Relaxed point defects in CdSnRb2Te4 (I-42m)

Each is one defect in a periodic cell, named by the atoms that it adds and removes. Nearby atoms may have rearranged, and its site needn't be the most stable one. Unless it was free, the lattice is the bulk crystal's, which may come from another functional.

Te in place of one Rb atom (Cd6Rb11Sn6Te25, charge +3), loosely relaxed in r2SCAN+rVV10:
48
Lattice="-8.8081 8.8081 0 8.8081 8.8081 0 4.4041 4.4041 -11.094" pbc="T T T"
Rb 4.324 17.551 -11.092
Sn 8.728 17.595 -11.069
Cd 4.385 13.13 -11.03
Te 5.721 6.01 -9.512
Te 1.698 7.282 -9.447
Te 7.133 10.321 -9.375
Te -1.521 10.444 -9.408
Te 1.427 16.183 -9.311
Te 5.967 14.758 -9.219
Te 11.616 11.626 -9.112
Te 2.886 11.767 -9.014
Sn 4.319 4.496 -7.487
Rb 4.437 8.889 -7.443
Cd 8.691 8.927 -7.435
Rb 8.745 13.249 -7.429
Rb 4.427 17.562 -7.409
Sn 4.485 13.292 -7.339
Rb 0.076 13.48 -7.333
Cd -0.428 9.392 -7.084
Te -2.862 11.869 -5.765
Te 2.869 6.009 -5.708
Te 5.986 11.688 -5.611
Te 1.652 19.217 -5.645
Te 1.56 10.443 -5.461
Te -1.452 7.366 -5.444
Te 3.047 14.764 -5.446
Te 7.338 7.434 -5.288
Rb 0.092 4.422 -3.792
Rb -4.253 8.972 -3.751
Sn 0.414 17.606 -3.819
Cd 4.292 4.445 -3.749
Rb 4.299 8.785 -3.724
Cd 4.486 13.072 -3.654
Rb -0.01 13.217 -3.667
Sn 0.101 8.838 -3.64
Te 1.752 16.035 -1.962
Te 5.874 5.927 -1.853
Te 1.454 7.206 -1.867
Te 7.383 10.137 -1.94
Te -1.466 10.317 -1.907
Te 2.78 2.928 -1.725
Te 2.878 11.665 -1.717
Te -2.536 5.6 -1.55
Te -0.582 3.408 -0.162
Sn 4.339 4.484 -0.002
Rb 4.322 8.699 -0.006
Rb -4.234 8.842 -0.013
Cd 0.015 17.098 -0.047

Te in place of one Rb atom (Cd6Rb11Sn6Te25, charge -1), relaxed in r2SCAN+rVV10:
48
Lattice="-8.8081 8.8081 0 8.8081 8.8081 0 4.4041 4.4041 -11.094" pbc="T T T"
Rb 4.36 17.65 -11.077
Cd 4.468 13.087 -11.046
Rb 0.015 13.197 -11.043
Sn 8.613 17.537 -10.896
Te 7.289 10.365 -9.395
Te 1.508 16.125 -9.367
Te 5.927 5.933 -9.32
Te 1.348 7.251 -9.154
Te -1.667 10.361 -9.198
Te 5.942 14.733 -9.168
Te 11.698 11.707 -9.129
Te 2.884 11.774 -9.049
Rb 4.361 8.801 -7.775
Cd 8.72 8.795 -7.461
Sn -4.32 13.244 -7.465
Rb 8.785 13.176 -7.366
Rb 0.008 13.272 -7.384
Rb 4.375 17.572 -7.362
Cd -0.191 8.756 -7.297
Sn 4.398 13.305 -7.337
Te 2.952 5.937 -5.701
Te 1.505 10.338 -5.576
Te -2.895 11.679 -5.643
Te 5.927 11.686 -5.646
Te -1.559 15.996 -5.577
Te 1.5 19.028 -5.536
Te 2.982 14.737 -5.416
Te -1.525 7.261 -5.241
Rb 4.48 8.832 -3.82
Sn -0.036 17.486 -3.766
Rb 0.226 4.368 -3.715
Cd -4.454 13.16 -3.731
Rb -0.008 13.152 -3.701
Rb -4.422 8.898 -3.645
Sn 0.104 8.879 -3.647
Cd 4.412 12.978 -3.619
Te 7.419 10.355 -2.037
Te 1.672 7.396 -1.95
Te -2.868 14.728 -1.884
Te 1.542 16.034 -1.931
Te -1.481 10.285 -1.848
Te 2.825 11.608 -1.674
Te -5.908 11.69 -1.713
Te -2.876 5.778 -1.579
Te -0.686 4.654 -0.425
Cd 8.785 8.789 -0.07
Sn 4.42 4.462 -0.041
Rb 4.528 8.82 -0.03

Te in place of one Rb atom (Cd6Rb11Sn6Te25, charge -3), relaxed in r2SCAN+rVV10:
48
Lattice="-8.8081 8.8081 0 8.8081 8.8081 0 4.4041 4.4041 -11.094" pbc="T T T"
Sn 0.018 8.82 -11.092
Cd 4.261 13.091 -11.073
Rb 8.778 13.137 -11.087
Te 5.678 6.472 -9.651
Te 1.535 16.107 -9.353
Te 1.426 7.264 -9.31
Te -1.523 10.342 -9.342
Te 7.482 10.368 -9.166
Te 5.904 14.7 -9.222
Te 2.939 20.529 -9.104
Te 2.708 11.815 -9.03
Rb 4.328 8.964 -7.562
Sn -4.05 13.309 -7.524
Rb -0.134 13.335 -7.442
Sn 4.35 13.295 -7.392
Cd 0.086 17.561 -7.365
Rb 4.484 17.623 -7.377
Cd -0.029 8.79 -7.325
Rb 8.864 13.253 -7.301
Te 2.998 5.882 -5.723
Te 1.561 10.477 -5.688
Te -2.697 11.537 -5.57
Te 5.863 11.748 -5.628
Te 2.874 14.825 -5.591
Te 7.247 7.248 -5.491
Te 1.563 19.078 -5.412
Te -1.395 7.279 -5.329
Rb 4.232 8.748 -3.801
Cd -4.264 13.16 -3.842
Rb -4.305 8.815 -3.698
Rb 0.012 13.16 -3.688
Cd 4.299 13.198 -3.685
Sn -0.034 17.545 -3.711
Rb -0.036 4.258 -3.568
Sn 0.356 8.763 -3.578
Te 7.137 10.213 -2.065
Te -1.451 10.289 -1.919
Te -5.73 11.68 -1.915
Te 1.484 16.104 -1.889
Te -2.974 5.935 -1.843
Te 5.944 5.95 -1.844
Te 2.854 11.645 -1.702
Te 1.286 6.708 -1.471
Te 0.156 4.431 -0.006
Sn 4.399 4.452 -0.035
Rb -4.468 8.88 -0.03
Cd 8.658 8.862 -0.02
Rb -0.056 13.225 -0.005

Te in place of one Rb atom (Cd6Rb11Sn6Te25, charge +2, atomic moments summing to 0.6 μB), relaxed in r2SCAN+rVV10:
48
Lattice="-8.8081 8.8081 0 8.8081 8.8081 0 4.4041 4.4041 -11.094" pbc="T T T"
Sn 8.838 8.975 -11.033
Cd -4.287 13.096 -10.987
Rb 0.021 13.195 -11.04
Cd 4.166 13.199 -10.975
Sn 8.834 17.489 -11.009
Te 1.574 7.231 -9.276
Te -1.458 10.303 -9.337
Te 7.245 10.393 -9.31
Te 5.867 14.726 -9.251
Te 1.464 16.147 -9.329
Te -2.811 14.702 -9.163
Te 2.915 20.481 -9.094
Te 2.765 11.739 -8.992
Rb 4.42 8.819 -7.735
Rb 8.779 13.252 -7.57
Cd -0.011 8.732 -7.372
Cd 8.708 8.805 -7.388
Sn -4.336 13.219 -7.377
Sn 4.402 13.267 -7.364
Rb 4.457 17.583 -7.399
Rb -0.026 13.281 -7.244
Te 2.919 6.028 -5.741
Te 5.938 11.63 -5.718
Te 1.634 19.14 -5.637
Te -1.595 7.257 -5.453
Te -2.928 11.738 -5.495
Te 2.973 14.719 -5.469
Te 1.467 10.239 -5.412
Te 7.313 7.418 -5.269
Rb 0.098 4.393 -4.221
Rb 4.358 8.842 -3.773
Cd 4.261 4.507 -3.712
Sn -0.106 8.746 -3.669
Rb -4.402 8.845 -3.695
Cd 4.468 13.021 -3.711
Sn 0.235 17.727 -3.71
Rb 0.02 13.207 -3.642
Te 5.893 5.978 -1.859
Te -1.571 10.321 -1.901
Te 1.607 16.122 -1.899
Te 7.558 10.498 -1.758
Te -2.645 5.68 -1.684
Te 1.265 7.112 -1.712
Te 2.895 11.659 -1.733
Te 2.703 3.054 -1.604
Te -0.047 4.329 -0.889
Rb 4.424 8.799 -0.031
Rb -0.024 13.229 -0.006

Te in place of one Rb atom (Cd6Rb11Sn6Te25, charge -2, atomic moments summing to 0.6 μB), relaxed in r2SCAN+rVV10:
48
Lattice="-8.8081 8.8081 0 8.8081 8.8081 0 4.4041 4.4041 -11.094" pbc="T T T"
Sn 0.024 8.807 -11.08
Rb 8.77 13.143 -11.082
Cd 4.252 13.099 -11.04
Te 5.71 6.406 -9.683
Te 1.572 16.111 -9.357
Te 1.434 7.25 -9.292
Te -1.506 10.348 -9.332
Te 7.498 10.362 -9.164
Te 5.901 14.695 -9.225
Te 11.74 11.755 -9.114
Te 2.731 11.783 -9.001
Sn 4.576 4.612 -7.521
Rb 4.342 8.934 -7.542
Sn 4.37 13.285 -7.373
Rb -0.075 13.356 -7.441
Cd 0.119 17.565 -7.364
Rb 4.467 17.624 -7.396
Cd -0.038 8.774 -7.334
Rb 8.822 13.241 -7.307
Te 2.918 5.932 -5.653
Te -2.783 11.693 -5.725
Te 1.521 10.423 -5.615
Te 5.876 11.73 -5.618
Te 2.889 14.807 -5.574
Te 7.26 7.26 -5.503
Te -1.443 7.272 -5.352
Te 1.581 19.098 -5.42
Rb 4.266 8.761 -3.784
Cd -4.29 13.196 -3.813
Rb -4.292 8.825 -3.705
Rb 0.007 13.158 -3.708
Cd 4.321 13.184 -3.673
Sn -0.018 17.559 -3.731
Rb -0.042 4.252 -3.583
Sn 0.29 8.703 -3.585
Te 7.148 10.219 -2.078
Te -1.434 10.276 -1.934
Te -5.706 11.664 -1.891
Te 1.504 16.106 -1.916
Te -2.947 5.914 -1.819
Te 5.95 5.955 -1.841
Te 2.855 11.648 -1.698
Te 1.287 6.712 -1.446
Cd 8.652 8.822 -0.082
Te 0.167 4.409 -0.005
Sn 4.427 4.451 -0.021
Rb -4.409 8.842 -0.037
Rb -0.026 13.235 -0.009

Te in place of one Cd atom (Cd5Rb12Sn6Te25, charge +1, atomic moments summing to 0.6 μB), loosely relaxed in r2SCAN+rVV10:
48
Lattice="-8.8081 8.8081 0 8.8081 8.8081 0 4.4041 4.4041 -11.094" pbc="T T T"
Sn 0.007 8.83 -11.064
Rb 4.398 8.795 -11.051
Rb -0.014 13.208 -11.067
Cd 4.387 13.187 -11.051
Te 7.312 10.365 -9.393
Te 1.554 16.128 -9.389
Te 1.508 7.306 -9.29
Te -1.528 10.34 -9.302
Te 5.918 14.732 -9.162
Te 2.895 11.706 -9.097
Te 11.729 11.777 -9.07
Te 6.095 6.11 -8.837
Cd 8.835 8.842 -7.515
Cd -0.056 8.772 -7.356
Rb 4.302 8.904 -7.37
Rb 0.101 13.123 -7.372
Rb 8.755 13.252 -7.364
Rb 4.431 17.57 -7.378
Sn 4.485 4.51 -7.283
Sn 4.418 13.239 -7.341
Te 7.177 7.194 -5.847
Te 2.848 5.923 -5.583
Te 10.328 10.348 -5.551
Te -2.896 11.674 -5.595
Te 5.928 11.691 -5.553
Te 1.498 10.307 -5.477
Te 2.878 14.747 -5.549
Te -1.533 7.282 -5.381
Sn -0.09 17.484 -3.984
Rb 0.035 4.417 -3.677
Cd 4.363 4.369 -3.677
Sn 0.013 8.812 -3.652
Rb 4.369 8.752 -3.729
Rb -4.352 8.885 -3.7
Rb -0.081 13.15 -3.744
Cd 4.36 13.173 -3.655
Te 1.6 16.008 -2.168
Te 7.299 10.292 -2.016
Te 1.516 7.292 -1.877
Te -1.506 10.317 -1.878
Te -2.892 5.91 -1.785
Te 5.943 5.943 -1.848
Te 2.87 2.873 -1.726
Te 2.885 11.676 -1.698
Te -0.035 17.447 -0.202
Sn 4.434 4.437 -0.052
Rb 4.396 8.823 0
Rb 0.02 13.215 -0.021

Rb in place of one Te atom (Cd6Rb13Sn6Te23, charge +1), relaxed in r2SCAN+rVV10:
48
Lattice="-8.8081 8.8081 0 8.8081 8.8081 0 4.4041 4.4041 -11.094" pbc="T T T"
Sn 8.875 8.875 -10.996
Cd 4.44 13.248 -11.044
Rb 8.713 13.216 -10.982
Rb 4.413 17.526 -10.98
Rb -3.164 14.434 -10.491
Te 1.596 7.357 -9.339
Te -1.447 10.403 -9.345
Te 7.248 10.253 -9.232
Te 1.442 16.053 -9.232
Te 5.972 14.781 -9.144
Te 2.942 11.747 -9.034
Te 11.732 11.736 -8.906
Cd 0.01 8.815 -7.389
Rb 4.468 17.649 -7.351
Sn 4.687 4.72 -7.335
Rb 4.377 8.789 -7.288
Cd 8.759 8.759 -7.294
Rb -0.012 13.19 -7.288
Sn 4.485 13.29 -7.328
Rb 8.836 13.276 -7.349
Te 2.82 5.971 -5.551
Te -2.856 11.655 -5.562
Te 5.956 11.706 -5.595
Te 2.897 14.764 -5.601
Te 1.554 10.349 -5.495
Te 1.536 19.143 -5.515
Te -1.481 7.328 -5.404
Te -1.542 16.061 -5.332
Cd 4.354 4.368 -3.843
Rb 0.046 4.389 -3.682
Rb -4.409 8.869 -3.686
Sn 0.057 8.86 -3.68
Cd 4.318 13.13 -3.714
Sn 0.051 17.661 -3.695
Rb 4.379 8.868 -3.644
Rb 0.053 13.192 -3.648
Te -2.881 5.925 -1.943
Te 1.556 7.358 -1.883
Te 7.32 10.301 -1.856
Te -1.449 10.363 -1.89
Te 1.497 16.124 -1.852
Te -2.881 14.733 -1.801
Te 3 3.002 -1.734
Te 2.905 11.71 -1.66
Cd 7.764 7.763 -0.528
Rb -0.088 4.746 -0.059
Rb -4.059 8.716 -0.062
Sn -4.317 4.486 -0.027

Rb in place of one Te atom (Cd6Rb13Sn6Te23, charge +3), relaxed in r2SCAN+rVV10:
48
Lattice="-8.8081 8.8081 0 8.8081 8.8081 0 4.4041 4.4041 -11.094" pbc="T T T"
Rb 8.67 13.248 -11.057
Rb 4.45 17.476 -11.053
Sn 8.863 8.864 -10.973
Rb 5.643 5.667 -9.868
Te 1.623 7.371 -9.392
Te -1.436 10.43 -9.397
Te 5.977 14.776 -9.263
Te 7.242 10.274 -9.233
Te 1.457 16.046 -9.231
Te 11.482 11.485 -9.073
Te 2.955 11.772 -9.13
Cd 8.727 8.73 -7.363
Cd 0.015 8.823 -7.445
Sn 4.498 13.301 -7.425
Rb 8.719 13.403 -7.428
Rb 4.585 17.516 -7.429
Rb 4.359 8.906 -7.325
Rb 0.086 13.164 -7.319
Sn -5.204 12.396 -6.658
Te 10.401 10.406 -5.664
Te 5.977 11.741 -5.67
Te 2.934 14.787 -5.678
Te 2.884 5.966 -5.555
Te 1.559 10.371 -5.559
Te -1.471 7.339 -5.459
Te -2.842 11.67 -5.527
Te -1.377 16.234 -5.2
Sn 0.069 8.879 -3.755
Cd 4.371 13.182 -3.772
Rb 0.017 4.449 -3.736
Rb -4.368 8.821 -3.729
Cd 4.477 4.482 -3.625
Rb 4.485 9.022 -3.64
Rb 0.221 13.286 -3.63
Sn 0.203 17.806 -3.519
Te -2.844 5.965 -1.976
Te 1.593 7.376 -2
Te -1.428 10.411 -2.001
Te 2.971 2.98 -1.696
Te 7.422 10.437 -1.72
Te 2.94 11.76 -1.713
Te -2.812 14.789 -1.713
Te 1.625 16.225 -1.698
Cd 7.889 7.899 -0.545
Sn -4.282 4.521 -0.083
Rb -0.027 4.795 -0.116
Rb -4.02 8.786 -0.111
Cd 0.037 8.847 -0.057

Rb in place of one Te atom (Cd6Rb13Sn6Te23, charge -1), relaxed in r2SCAN+rVV10:
48
Lattice="-8.8081 8.8081 0 8.8081 8.8081 0 4.4041 4.4041 -11.094" pbc="T T T"
Cd 4.434 13.24 -11.053
Rb 8.8 13.2 -11.005
Rb 4.389 17.584 -11.014
Rb 6.462 6.516 -9.657
Te 1.594 7.318 -9.267
Te 7.197 10.253 -9.306
Te -1.479 10.386 -9.29
Te 1.401 16.016 -9.293
Te 5.978 14.775 -9.173
Te 2.923 11.74 -9.063
Te 2.816 20.407 -8.991
Sn 4.572 4.579 -7.475
Cd -0.007 8.796 -7.372
Rb 8.811 13.235 -7.375
Rb 4.42 17.612 -7.366
Rb 4.276 8.846 -7.258
Cd 8.762 8.791 -7.304
Rb 0.037 13.101 -7.262
Sn 4.462 13.297 -7.333
Te 2.827 5.919 -5.602
Te 7.139 7.139 -5.617
Te -2.896 11.635 -5.609
Te 5.941 11.69 -5.599
Te 2.874 14.756 -5.564
Te 1.579 19.184 -5.646
Te -1.524 7.275 -5.397
Te 1.533 10.348 -5.444
Cd 4.458 4.458 -3.815
Rb 0.066 4.336 -3.709
Sn 0.024 8.814 -3.663
Sn 8.802 8.815 -3.724
Rb -4.467 8.9 -3.722
Cd 4.283 13.076 -3.699
Rb 0.016 13.219 -3.657
Rb 4.439 8.848 -3.647
Te -2.901 5.916 -1.995
Te 1.553 7.314 -1.861
Te -1.487 10.349 -1.879
Te -2.777 14.835 -1.893
Te 2.974 2.985 -1.792
Te 1.627 16.058 -1.793
Te 7.313 10.434 -1.716
Te 2.871 11.651 -1.654
Cd -0.663 16.907 -0.371
Rb -0.174 4.683 -0.123
Rb -4.157 8.649 -0.129
Sn -4.329 4.459 -0.007
Sn 4.522 4.538 -0.025

Rb in place of one Te atom (Cd6Rb13Sn6Te23, charge -3), loosely relaxed in r2SCAN+rVV10:
48
Lattice="-8.8081 8.8081 0 8.8081 8.8081 0 4.4041 4.4041 -11.094" pbc="T T T"
Sn 0.07 8.857 -11.075
Rb 8.809 13.156 -11.028
Cd 4.443 13.263 -11.027
Rb 4.357 17.63 -11.037
Sn 0.344 17.952 -11.017
Rb 6.581 6.588 -9.642
Te 1.562 7.311 -9.23
Te -1.481 10.35 -9.243
Te 7.074 10.329 -9.22
Te 5.998 14.8 -9.175
Te 1.533 15.865 -9.214
Te 2.923 11.702 -9.113
Te 2.793 20.38 -9.043
Sn -4.217 13.383 -7.518
Rb 8.784 13.132 -7.362
Cd -0.051 17.552 -7.445
Rb 4.325 17.586 -7.351
Cd -0.043 8.755 -7.324
Rb 4.254 8.898 -7.286
Rb 0.069 13.056 -7.284
Sn 4.465 13.268 -7.32
Te 7.02 7.02 -6.004
Te 2.83 5.892 -5.643
Te -2.922 11.63 -5.616
Te 1.429 19.042 -5.576
Te 5.948 11.673 -5.511
Te 2.864 14.743 -5.514
Te 1.516 10.332 -5.428
Te -1.555 7.244 -5.344
Rb 0.158 4.265 -3.681
Cd 4.53 4.543 -3.746
Sn 8.556 8.585 -3.742
Rb 4.446 8.845 -3.712
Rb -4.554 8.969 -3.675
Cd 4.302 13.103 -3.673
Rb 0.016 13.271 -3.715
Sn -0.008 8.82 -3.633
Te 6.238 6.259 -2.15
Te -2.887 5.931 -1.922
Te 1.545 7.323 -1.857
Te -1.497 10.374 -1.852
Te 3.086 3.091 -1.739
Te 7.302 10.492 -1.713
Te 1.674 16.114 -1.737
Te 2.868 11.656 -1.629
Cd -0.685 16.926 -0.411
Rb -0.123 4.654 -0.105
Rb -4.181 8.697 -0.115

Rb in place of one Te atom (Cd6Rb13Sn6Te23, charge +2, atomic moments summing to 0.6 μB), relaxed in r2SCAN+rVV10:
48
Lattice="-8.8081 8.8081 0 8.8081 8.8081 0 4.4041 4.4041 -11.094" pbc="T T T"
Cd 4.438 13.254 -11.092
Rb 8.687 13.222 -11.008
Rb 4.427 17.499 -11.004
Sn 0.056 17.669 -10.982
Rb 5.653 5.666 -10.329
Te -1.449 10.412 -9.351
Te 1.607 7.358 -9.348
Te 7.25 10.253 -9.223
Te 5.968 14.781 -9.191
Te 1.447 16.056 -9.22
Te 2.953 11.767 -9.079
Te 11.606 11.61 -8.953
Cd 0.023 8.831 -7.408
Sn 4.492 13.297 -7.355
Rb 8.792 13.297 -7.355
Rb 4.491 17.591 -7.36
Cd 8.765 8.764 -7.277
Rb 4.373 8.856 -7.295
Rb 0.049 13.184 -7.288
Sn -4.416 13.194 -7.234
Te 5.967 11.726 -5.611
Te 2.92 14.774 -5.615
Te 2.853 5.987 -5.546
Te 1.556 10.366 -5.509
Te 10.353 10.354 -5.501
Te -2.821 11.662 -5.535
Te -1.475 7.339 -5.43
Te -1.524 16.084 -5.296
Cd 4.387 4.395 -3.761
Rb -0.001 4.389 -3.688
Rb -4.416 8.815 -3.684
Sn 0.062 8.868 -3.711
Cd 4.328 13.137 -3.722
Sn 0.074 17.687 -3.665
Rb 4.426 8.922 -3.635
Rb 0.121 13.229 -3.635
Te -1.456 10.378 -1.954
Te -2.878 5.93 -1.94
Te 1.567 7.353 -1.946
Te 7.334 10.323 -1.817
Te -2.877 14.735 -1.778
Te 1.513 16.148 -1.804
Te 2.983 2.986 -1.73
Te 2.909 11.718 -1.668
Cd 7.784 7.79 -0.561
Rb -0.072 4.771 -0.078
Rb -4.045 8.738 -0.082
Sn -4.315 4.49 -0.035

Rb in place of one Te atom (Cd6Rb13Sn6Te23, charge -2, atomic moments summing to 0.6 μB), relaxed in r2SCAN+rVV10:
48
Lattice="-8.8081 8.8081 0 8.8081 8.8081 0 4.4041 4.4041 -11.094" pbc="T T T"
Sn 0.072 8.865 -11.075
Sn 0.246 17.857 -11.066
Rb 8.812 13.188 -11.02
Cd 4.443 13.258 -11.037
Rb 4.379 17.617 -11.028
Rb 6.552 6.568 -9.609
Te 7.136 10.293 -9.261
Te -1.487 10.359 -9.257
Te 1.566 7.317 -9.24
Te 5.982 14.792 -9.16
Te 1.482 15.939 -9.248
Te 2.918 11.735 -9.086
Te 2.79 20.391 -9.049
Sn 4.565 4.574 -7.516
Cd 8.757 8.76 -7.368
Rb 8.799 13.17 -7.367
Rb 4.353 17.602 -7.364
Cd -0.037 8.768 -7.334
Rb 4.264 8.875 -7.269
Rb 0.055 13.07 -7.272
Sn 4.464 13.279 -7.325
Te 7.046 7.053 -5.874
Te 2.814 5.901 -5.631
Te 10.308 10.313 -5.615
Te -2.917 11.628 -5.633
Te 5.941 11.69 -5.549
Te 2.876 14.742 -5.54
Te 1.522 10.337 -5.426
Te -1.545 7.26 -5.348
Cd 4.484 4.493 -3.796
Rb 0.128 4.294 -3.691
Sn 8.682 8.692 -3.747
Rb 4.462 8.84 -3.689
Rb -4.515 8.939 -3.692
Cd 4.294 13.093 -3.675
Rb 0.012 13.265 -3.691
Sn 0.017 8.813 -3.641
Te 6.131 6.141 -2.037
Te -2.892 5.919 -1.945
Te 1.552 7.32 -1.853
Te -1.484 10.359 -1.871
Te 3.045 3.044 -1.751
Te 7.299 10.478 -1.718
Te 1.673 16.081 -1.746
Te 2.877 11.662 -1.63
Cd -0.685 16.913 -0.427
Rb -0.137 4.652 -0.111
Rb -4.169 8.679 -0.119

Rb in place of one Cd atom (Cd5Rb13Sn6Te24, charge -1), loosely relaxed in r2SCAN+rVV10:
48
Lattice="-8.8081 8.8081 0 8.8081 8.8081 0 4.4041 4.4041 -11.094" pbc="T T T"
Sn 0.025 8.827 -11.081
Cd 4.366 13.176 -11.075
Te 7.299 10.336 -9.369
Te 1.533 16.098 -9.369
Te 1.52 7.299 -9.286
Te -1.503 10.32 -9.285
Te 5.939 14.748 -9.278
Te 2.863 11.672 -9.162
Te -2.728 14.877 -8.822
Te 2.746 20.352 -8.77
Cd -0.047 8.755 -7.359
Rb 4.392 8.87 -7.368
Sn -4.386 13.215 -7.36
Rb 0.066 13.202 -7.359
Sn 4.424 13.241 -7.44
Rb 8.74 13.247 -7.365
Rb 4.439 17.537 -7.359
Cd -0.042 17.567 -7.418
Te 2.885 5.928 -5.598
Te -2.872 11.687 -5.583
Te 5.904 11.716 -5.631
Te 2.906 14.714 -5.616
Te 1.511 10.306 -5.495
Te -1.532 16.08 -5.492
Te 1.487 19.098 -5.546
Te -1.532 7.278 -5.373
Rb 0.086 4.406 -3.735
Cd 4.383 4.384 -3.698
Sn 0.018 8.824 -3.665
Rb 4.36 8.768 -3.739
Sn 8.797 8.797 -3.735
Rb -4.398 8.89 -3.731
Rb -0.043 13.17 -3.735
Cd 4.369 13.165 -3.703
Te 7.102 10.509 -2.334
Te 1.693 15.917 -2.315
Te 1.519 7.298 -1.892
Te -1.513 10.326 -1.898
Te -2.887 5.91 -1.81
Te -2.861 14.753 -1.829
Te -5.919 11.696 -1.725
Te 2.884 11.688 -1.708
Rb -0.024 4.355 0
Rb -4.465 8.781 -0.005
Rb 4.486 8.818 -0.006
Rb 8.801 8.828 -0.038
Sn -4.364 13.245 -0.02
Rb 0.015 13.31 -0.009

Cd in place of one Te atom (Cd7Rb12Sn6Te23, charge +2), relaxed in r2SCAN+rVV10:
48
Lattice="-8.8081 8.8081 0 8.8081 8.8081 0 4.4041 4.4041 -11.094" pbc="T T T"
Sn 8.849 8.849 -10.983
Rb 8.631 13.237 -11.001
Rb 4.435 17.445 -11.003
Cd 5.085 5.091 -10.498
Te 1.599 7.354 -9.334
Te -1.446 10.396 -9.336
Te 7.334 10.312 -9.188
Te 5.948 14.755 -9.185
Te 1.499 16.14 -9.186
Te 2.934 11.746 -9.072
Te 11.515 11.519 -8.886
Sn 4.531 4.537 -7.713
Cd 0.029 8.826 -7.4
Rb 4.481 8.845 -7.36
Rb 0.038 13.287 -7.355
Sn 4.469 13.279 -7.354
Rb 8.784 13.337 -7.35
Rb 4.533 17.588 -7.348
Cd 8.822 8.823 -7.209
Te 2.998 5.98 -5.822
Te -2.835 11.815 -5.815
Te 1.584 10.392 -5.558
Te 5.971 11.73 -5.599
Te 2.923 14.788 -5.601
Te -1.461 7.358 -5.416
Te 10.413 10.417 -5.405
Te -1.401 16.208 -5.114
Cd 4.163 4.174 -3.962
Rb 0.028 4.468 -3.679
Rb -4.329 8.842 -3.68
Sn 0.102 8.902 -3.733
Rb 0.14 13.228 -3.65
Cd 4.404 13.218 -3.697
Rb 4.428 8.951 -3.647
Sn 0.188 17.796 -3.477
Te 1.57 7.35 -1.961
Te -1.446 10.383 -1.972
Te -2.831 5.981 -1.864
Te -2.975 14.639 -1.916
Te 2.935 2.943 -1.679
Te 2.943 11.757 -1.695
Te 7.467 10.336 -1.48
Te 1.528 16.273 -1.469
Cd 7.535 7.54 -0.534
Sn -4.298 4.501 -0.016
Rb 0.028 4.686 0
Rb -4.123 8.838 0
Cd 0.006 8.814 -0.007

Cd in place of one Te atom (Cd7Rb12Sn6Te23, charge +1, atomic moments summing to 0.6 μB), relaxed in r2SCAN+rVV10:
48
Lattice="-8.8081 8.8081 0 8.8081 8.8081 0 4.4041 4.4041 -11.094" pbc="T T T"
Sn 0.087 8.89 -11.092
Rb 4.406 9.028 -11.083
Rb 0.22 13.214 -11.079
Sn 8.867 8.867 -11.005
Cd 4.392 13.199 -11.048
Rb 8.676 13.232 -10.999
Rb 4.43 17.493 -10.998
Cd -3.418 14.193 -10.611
Te 1.577 7.342 -9.313
Te -1.463 10.383 -9.32
Te 7.304 10.292 -9.212
Te 5.941 14.742 -9.154
Te 1.49 16.117 -9.213
Te 2.92 11.725 -9.025
Te 11.559 11.561 -8.92
Sn 4.579 4.598 -7.702
Cd 0.014 8.819 -7.376
Rb 4.473 8.802 -7.345
Rb -0.008 13.284 -7.346
Sn 4.464 13.269 -7.316
Rb 8.8 13.309 -7.339
Cd 0.005 17.619 -7.257
Rb 4.501 17.614 -7.34
Te 2.938 5.972 -5.741
Te -2.85 11.759 -5.748
Te 5.969 11.723 -5.566
Te 2.913 14.78 -5.576
Te 1.563 10.366 -5.508
Te 1.6 19.208 -5.461
Te -1.472 7.338 -5.394
Te -1.451 16.159 -5.216
Cd 4.249 4.257 -3.928
Rb 0.071 4.456 -3.682
Rb -4.343 8.891 -3.679
Sn 0.072 8.88 -3.683
Cd 4.382 13.2 -3.677
Rb 4.398 8.879 -3.649
Rb 0.064 13.204 -3.647
Sn 0.145 17.75 -3.587
Te -2.842 5.957 -1.855
Te 1.559 7.355 -1.897
Te -1.454 10.368 -1.899
Te -2.911 14.704 -1.863
Te 2.948 2.954 -1.692
Te 7.4 10.33 -1.686
Te 2.926 11.735 -1.681
Te 1.529 16.205 -1.673
Cd 7.694 7.695 -0.498

Cd in place of one Rb atom (Cd7Rb11Sn6Te24, charge +1), relaxed in r2SCAN+rVV10:
48
Lattice="-8.8081 8.8081 0 8.8081 8.8081 0 4.4041 4.4041 -11.094" pbc="T T T"
Cd 4.405 7.22 -11.079
Rb 8.759 13.227 -11.082
Cd 4.331 21.609 -11.062
Sn 8.752 8.923 -10.973
Te 1.783 7.443 -9.572
Te -1.432 10.324 -9.402
Te 5.933 14.76 -9.269
Te 1.462 16.163 -9.27
Te 7.246 10.417 -9.232
Te -2.889 14.583 -9.166
Te 2.894 11.736 -9.141
Te 11.589 11.627 -9.029
Cd 0.072 8.892 -7.451
Rb 4.469 8.865 -7.512
Rb 0.006 13.245 -7.367
Sn 4.418 13.295 -7.44
Rb 8.778 13.337 -7.384
Rb 4.491 17.624 -7.408
Sn 4.298 4.392 -7.307
Cd 8.748 8.867 -7.345
Te 5.927 11.771 -5.666
Te 2.895 14.811 -5.665
Te 2.829 6.002 -5.615
Te 1.584 10.405 -5.58
Te -1.441 7.391 -5.514
Te 10.349 10.389 -5.483
Te -2.958 11.777 -5.519
Te 7.286 7.318 -5.374
Rb 4.381 8.886 -3.755
Cd 4.387 13.268 -3.758
Rb -4.405 8.871 -3.716
Sn 0.084 8.904 -3.746
Rb 0.033 13.226 -3.709
Sn 0.13 17.599 -3.723
Rb -0.066 4.454 -3.606
Cd 4.232 4.478 -3.64
Te 1.535 7.349 -1.978
Te -1.491 10.371 -1.985
Te -2.826 6.025 -1.933
Te 7.297 10.2 -1.914
Te 1.596 16.069 -1.915
Te 5.854 5.898 -1.781
Te 2.951 11.734 -1.762
Te 2.636 2.998 -1.501
Sn -4.29 4.533 -0.154
Cd -0.03 8.753 -0.041
Rb -4.31 8.86 -0.03
Rb -0.03 13.153 -0.006
